Relaxed point defects in FeAlNi6 (Fm-3m)

Each is one defect in a periodic cell, named by the atoms that it adds and removes. Nearby atoms may have rearranged, and its site needn't be the most stable one. Unless it was free, the lattice is the bulk crystal's, which may come from another functional.

One interstitial H atom (Al8Fe8HNi48, net moment 49.3 μB), relaxed in r2SCAN with the lattice free:
65
Lattice="7.0498 0 -7.0498 -7.0498 -7.0498 0 0 7.0498 -7.0498" pbc="T T T"
Ni 0.01 1.745 -12.352
Ni 1.77 3.508 -12.354
Ni 3.531 5.269 -12.354
Ni 5.294 7.03 -12.352
Al 0.008 -0.018 -10.592
Ni -1.755 1.745 -10.592
Ni 1.768 1.745 -10.594
Fe 0.007 3.506 -10.591
Al 3.527 3.513 -10.597
Ni 1.77 5.269 -10.593
Ni 5.294 5.272 -10.594
Fe 3.533 7.032 -10.591
Ni 0.01 -1.778 -8.829
Ni -1.755 -0.018 -8.829
Ni 1.768 -0.02 -8.829
Ni -3.518 1.745 -8.829
Ni 0.008 1.745 -8.829
Ni 3.504 1.745 -8.829
H 5.295 1.745 -8.829
Ni -1.755 3.507 -8.829
Ni 1.768 3.509 -8.829
Ni 5.295 3.536 -8.829
Ni 0.01 5.267 -8.829
Ni 3.53 5.272 -8.829
Ni 1.772 7.03 -8.829
Al 0.013 -3.537 -7.061
Ni -1.755 -1.778 -7.064
Ni 1.77 -1.78 -7.065
Al -3.518 -0.018 -7.067
Fe 0.007 -0.017 -7.067
Al 3.527 -0.024 -7.061
Ni -5.278 1.745 -7.064
Ni -1.755 1.745 -7.066
Ni 1.768 1.744 -7.064
Fe -3.517 3.506 -7.067
Al 0.008 3.507 -7.067
Fe 3.521 3.518 -7.055
Ni -1.755 5.267 -7.064
Ni 1.77 5.269 -7.065
Fe 0.019 7.02 -7.055
Ni 5.295 1.745 -7.038
Ni -1.755 -3.541 -5.302
Ni -3.519 -1.78 -5.304
Ni 0.009 -1.78 -5.304
Ni -5.28 -0.019 -5.304
Ni -1.755 -0.02 -5.306
Ni 1.77 -0.019 -5.304
Ni -3.52 1.745 -5.306
Ni 0.01 1.744 -5.306
Ni 3.53 1.744 -5.302
Ni -1.755 3.509 -5.306
Ni 1.77 3.508 -5.304
Ni 0.009 5.269 -5.304
Fe -3.529 -0.029 -3.553
Ni -1.755 1.745 -3.57
Fe 0.019 3.518 -3.553
Al -3.518 -3.543 -3.542
Ni -5.28 -1.78 -3.543
Ni -1.755 -1.783 -3.544
Al 0.013 -0.024 -3.547
Ni 1.772 1.744 -3.544
Ni -5.278 -3.541 -1.779
Ni -3.52 -1.783 -1.779
Ni -1.755 -0.046 -1.779
Ni 0.036 1.745 -1.779
